Relaxed structures from a DFT study of Mg substituting for Ru at the Σ3 (112)[1-10] symmetric tilt grain boundary in CsCl-type RuAl

They can include metastable forms and reference structures, such as a clean host or a free molecule. Learned potentials proposed many of the starting structures, and made any amorphous part.

A slab (88 Al, 1 Mg and 87 Ru atoms, net moment 6.1 μB), relaxed in r2SCAN with the first 24 atoms held:
176
Lattice="8.4373 5.1668 0 -8.4373 5.1668 0 0 0 38.54" pbc="T T F"
Al -1.054 2.571 17.3
Al 3.165 2.571 17.3
Al -1.054 7.738 17.3
Al 3.165 7.738 17.3
Ru -5.272 5.135 17.399
Ru -1.054 5.135 17.399
Ru 3.165 5.136 17.399
Ru 7.383 5.135 17.399
Al 1.055 0.956 18.665
Ru -3.163 3.521 18.657
Ru 1.055 3.522 18.657
Ru 5.274 3.521 18.657
Al -3.163 6.123 18.665
Al 1.055 6.123 18.665
Al 5.274 6.123 18.665
Ru 1.055 8.688 18.657
Ru -5.272 5.139 19.915
Ru -1.054 5.139 19.915
Ru 3.165 5.139 19.915
Ru 7.383 5.139 19.915
Al -1.054 2.576 20.02
Al 3.165 2.576 20.02
Al -1.054 7.743 20.02
Al 3.165 7.743 20.02
Mg 5.276 5.044 6.15
Al 1.061 2.46 6.497
Ru -7.398 5.071 6.524
Ru 1.078 5.07 6.525
Ru -3.163 5.154 6.494
Al -3.164 7.6 6.55
Al 1.048 7.627 6.497
Al -3.163 2.72 6.562
Ru -5.317 3.539 7.55
Ru -1.011 3.539 7.549
Ru 3.166 3.544 7.49
Ru -1.057 8.712 7.491
Al -5.263 6.093 7.647
Al -1.062 6.093 7.645
Al -0.99 0.959 7.682
Al 3.105 6.128 7.684
Ru 5.275 6.859 8.787
Ru 1.08 1.728 8.886
Al -3.162 4.309 8.872
Al 1.061 4.306 8.905
Al 5.274 4.264 8.908
Ru -3.163 6.897 8.888
Ru 1.031 6.894 8.885
Al 1.049 9.474 8.904
Al -1.056 2.607 10.017
Al 3.176 2.621 10.027
Ru 3.177 5.183 10.048
Ru 7.371 5.184 10.048
Al -1.065 7.787 10.027
Al 3.168 7.773 10.017
Ru -5.271 5.178 10.075
Ru -1.056 5.179 10.074
Al 1.046 0.841 11.299
Ru -3.164 3.433 11.276
Ru 1.053 3.424 11.289
Ru 5.274 3.436 11.302
Al -3.162 6.019 11.302
Al 1.064 6.008 11.299
Al 5.274 6.019 11.283
Ru 1.057 8.591 11.288
Ru -1.059 1.732 12.478
Al -5.274 4.311 12.496
Al -1.054 4.312 12.496
Al 3.161 4.32 12.485
Ru -5.277 6.896 12.477
Ru -1.049 6.897 12.479
Ru 3.17 6.898 12.478
Al -1.052 9.487 12.485
Al -3.164 2.569 13.732
Al 1.051 2.565 13.735
Ru -7.384 5.156 13.731
Ru -3.164 5.156 13.723
Ru 1.055 5.156 13.731
Ru 5.273 5.158 13.726
Al -3.163 7.73 13.739
Al 1.06 7.732 13.734
Al -1.057 0.875 14.908
Ru -5.275 3.448 14.924
Ru -1.053 3.449 14.925
Ru 3.163 3.45 14.918
Al -5.275 6.04 14.908
Al -1.057 6.041 14.908
Al 3.164 6.041 14.908
Ru -1.053 8.617 14.918
Al -3.165 4.266 16.138
Al 1.056 4.266 16.143
Al 5.273 4.265 16.14
Al 1.054 9.433 16.142
Ru 1.053 1.68 16.205
Ru -3.165 6.843 16.203
Ru 1.053 6.847 16.205
Ru 5.272 6.846 16.205
Ru 1.054 1.69 21.119
Ru -3.165 6.856 21.119
Ru 1.054 6.856 21.119
Ru 5.272 6.857 21.119
Al -3.164 4.277 21.177
Al 1.055 4.277 21.177
Al 5.273 4.277 21.177
Al 1.054 9.444 21.177
Al -1.056 0.877 22.4
Ru -5.273 3.458 22.395
Ru -1.055 3.458 22.395
Ru 3.164 3.457 22.395
Al -5.275 6.044 22.4
Al -1.056 6.044 22.4
Al 3.163 6.044 22.4
Ru -1.055 8.624 22.395
Al -3.164 2.584 23.592
Al 1.055 2.584 23.592
Ru -7.383 5.172 23.595
Ru -3.164 5.172 23.595
Ru 1.054 5.172 23.595
Ru 5.273 5.172 23.595
Al -3.164 7.751 23.592
Al 1.055 7.751 23.592
Ru -1.054 1.735 24.823
Al -5.273 4.319 24.824
Al -1.054 4.318 24.824
Al 3.164 4.319 24.824
Ru -5.272 6.902 24.824
Ru -1.054 6.902 24.824
Ru 3.165 6.902 24.823
Al -1.054 9.485 24.824
Al 1.056 0.861 26.032
Ru -3.163 3.444 26.049
Ru 1.056 3.444 26.049
Ru 5.274 3.444 26.049
Al -3.163 6.028 26.032
Al 1.056 6.028 26.032
Al 5.274 6.028 26.032
Ru 1.056 8.61 26.049
Al -1.053 2.589 27.25
Al 3.165 2.589 27.251
Ru -5.272 5.167 27.255
Ru -1.053 5.167 27.255
Ru 3.165 5.167 27.255
Ru 7.384 5.167 27.255
Al -1.053 7.756 27.251
Al 3.165 7.756 27.25
Ru 1.056 1.743 28.466
Al -3.162 4.339 28.51
Al 1.056 4.338 28.51
Al 5.275 4.339 28.51
Ru -3.163 6.909 28.466
Ru 1.056 6.909 28.466
Ru 5.274 6.909 28.466
Al 1.056 9.505 28.51
Al -1.054 0.859 29.638
Al -5.272 6.027 29.638
Al -1.054 6.026 29.638
Al 3.165 6.027 29.638
Ru -5.272 3.454 29.677
Ru -1.053 3.453 29.677
Ru 3.165 3.454 29.677
Ru -1.053 8.62 29.677
Al -3.163 2.676 30.885
Al 1.057 2.675 30.885
Al -3.163 7.842 30.885
Al 1.057 7.842 30.885
Ru -7.383 5.277 31.017
Ru -3.164 5.277 31.017
Ru 1.054 5.277 31.017
Ru 5.273 5.277 31.017
Ru -1.053 1.644 32.009
Al -5.274 4.206 32.041
Al -1.056 4.205 32.042
Al 3.163 4.206 32.041
Ru -5.272 6.81 32.01
Ru -1.053 6.81 32.009
Ru 3.166 6.811 32.01
Al -1.056 9.372 32.042

A slab (88 Al and 88 Ru atoms, net moment 7.4 μB), relaxed in r2SCAN with the first 24 atoms held:
176
Lattice="8.4373 5.1668 0 -8.4373 5.1668 0 0 0 38.54" pbc="T T F"
Al -1.054 2.571 17.3
Al 3.165 2.571 17.3
Al -1.054 7.738 17.3
Al 3.165 7.738 17.3
Ru -5.272 5.135 17.399
Ru -1.054 5.135 17.399
Ru 3.165 5.136 17.399
Ru 7.383 5.135 17.399
Al 1.055 0.956 18.665
Ru -3.163 3.521 18.657
Ru 1.055 3.522 18.657
Ru 5.274 3.521 18.657
Al -3.163 6.123 18.665
Al 1.055 6.123 18.665
Al 5.274 6.123 18.665
Ru 1.055 8.688 18.657
Ru -5.272 5.139 19.915
Ru -1.054 5.139 19.915
Ru 3.165 5.139 19.915
Ru 7.383 5.139 19.915
Al -1.054 2.576 20.02
Al 3.165 2.576 20.02
Al -1.054 7.743 20.02
Al 3.165 7.743 20.02
Al 1.009 2.395 6.475
Ru -3.162 5.277 6.451
Al 1.098 7.561 6.475
Al -3.164 2.797 6.585
Ru -7.403 5.021 6.577
Ru 1.081 5.02 6.576
Al -3.164 7.823 6.594
Ru -5.322 3.516 7.538
Ru -1.008 3.515 7.538
Ru 3.086 3.496 7.544
Ru -0.977 8.664 7.545
Al -1.078 0.933 7.663
Al -5.228 6.079 7.66
Al -1.095 6.078 7.66
Al 3.19 6.101 7.664
Al 5.274 4.336 8.794
Al -3.163 4.366 8.841
Ru 5.274 6.922 8.823
Ru 1.06 1.683 8.863
Ru 1.052 6.85 8.863
Ru -3.163 6.942 8.902
Al 1.042 4.271 8.954
Al 1.067 9.438 8.954
Al -1.041 2.605 10.024
Al 3.152 2.612 10.036
Ru 3.186 5.179 10.041
Ru 7.36 5.181 10.042
Al -1.04 7.778 10.036
Al 3.153 7.771 10.025
Ru -5.266 5.181 10.08
Ru -1.061 5.182 10.08
Al 1.042 0.842 11.296
Ru -3.164 3.447 11.269
Ru 1.052 3.421 11.307
Ru 5.274 3.453 11.259
Al -3.163 6.032 11.307
Al 1.069 6.008 11.295
Al 5.274 6.029 11.286
Ru 1.057 8.588 11.306
Ru -1.06 1.732 12.48
Al -5.269 4.312 12.501
Al -1.059 4.313 12.502
Al 3.17 4.319 12.483
Ru -5.279 6.897 12.482
Ru -1.048 6.897 12.483
Ru 3.17 6.899 12.481
Al -1.06 9.486 12.484
Al -3.164 2.575 13.727
Al 1.05 2.563 13.744
Ru -7.386 5.155 13.729
Ru -3.165 5.162 13.728
Ru 1.057 5.155 13.729
Ru 5.273 5.16 13.726
Al -3.164 7.739 13.719
Al 1.059 7.73 13.744
Al -1.057 0.874 14.909
Ru -5.274 3.449 14.926
Ru -1.054 3.449 14.927
Ru 3.166 3.449 14.917
Al -5.276 6.039 14.91
Al -1.055 6.04 14.909
Al 3.163 6.04 14.909
Ru -1.056 8.617 14.917
Al -3.165 4.267 16.14
Al 1.057 4.267 16.141
Al 5.273 4.265 16.14
Al 1.053 9.434 16.141
Ru 1.054 1.68 16.207
Ru -3.165 6.844 16.199
Ru 1.053 6.847 16.207
Ru 5.272 6.847 16.204
Ru 1.054 1.69 21.119
Ru -3.164 6.854 21.117
Ru 1.054 6.857 21.12
Ru 5.272 6.856 21.118
Al -3.164 4.275 21.177
Al 1.054 4.278 21.177
Al 5.273 4.277 21.178
Al 1.055 9.444 21.176
Al -1.056 0.877 22.401
Ru -5.274 3.457 22.396
Ru -1.054 3.458 22.396
Ru 3.161 3.458 22.395
Al -5.274 6.045 22.401
Al -1.057 6.045 22.402
Al 3.163 6.043 22.401
Ru -1.052 8.625 22.394
Al -3.163 2.583 23.592
Al 1.054 2.586 23.595
Ru -7.381 5.174 23.594
Ru -3.165 5.169 23.594
Ru 1.053 5.173 23.595
Ru 5.273 5.173 23.596
Al -3.163 7.746 23.577
Al 1.056 7.752 23.596
Ru -1.054 1.737 24.826
Al -5.274 4.32 24.826
Al -1.054 4.319 24.826
Al 3.159 4.32 24.821
Ru -5.272 6.903 24.825
Ru -1.054 6.903 24.825
Ru 3.166 6.904 24.825
Al -1.049 9.487 24.82
Al 1.061 0.868 26.034
Ru -3.163 3.442 26.047
Ru 5.274 3.435 26.018
Al -3.163 6.021 26.029
Al 1.052 6.035 26.034
Al 5.275 6.027 26.038
Ru 1.055 3.448 26.055
Ru 1.056 8.614 26.055
Ru 3.152 5.169 27.247
Ru 7.399 5.17 27.246
Al -1.056 2.589 27.257
Al 3.168 2.592 27.257
Ru -5.274 5.168 27.258
Ru -1.051 5.168 27.258
Al -1.055 7.759 27.257
Al 3.168 7.755 27.257
Al 5.276 4.305 28.405
Ru 1.058 1.753 28.474
Al -3.162 4.337 28.51
Al 1.057 4.346 28.531
Ru -3.162 6.893 28.457
Ru 1.054 6.919 28.474
Ru 5.275 6.902 28.486
Al 1.058 9.513 28.531
Al -1.038 0.872 29.632
Al -5.279 6.036 29.646
Al -1.045 6.037 29.646
Al 3.15 6.038 29.632
Ru -5.261 3.458 29.688
Ru -1.063 3.458 29.689
Ru 3.185 3.474 29.688
Ru -1.072 8.642 29.688
Al -3.162 2.679 30.916
Al 1.084 2.697 30.887
Ru 5.275 5.199 30.893
Al -3.161 7.805 30.864
Al 1.031 7.864 30.888
Ru -3.164 5.284 31.023
Ru -7.397 5.293 31.056
Ru 1.07 5.293 31.056
Ru -1.075 1.643 32.05
Al -5.28 4.205 32.049
Ru -5.267 6.807 32.017
Ru -1.056 6.806 32.017
Ru 3.19 6.809 32.05
Al -1.047 4.206 32.05
Al 3.2 4.212 32.102
Al -1.089 9.378 32.103
Ru 5.277 6.162 33.128
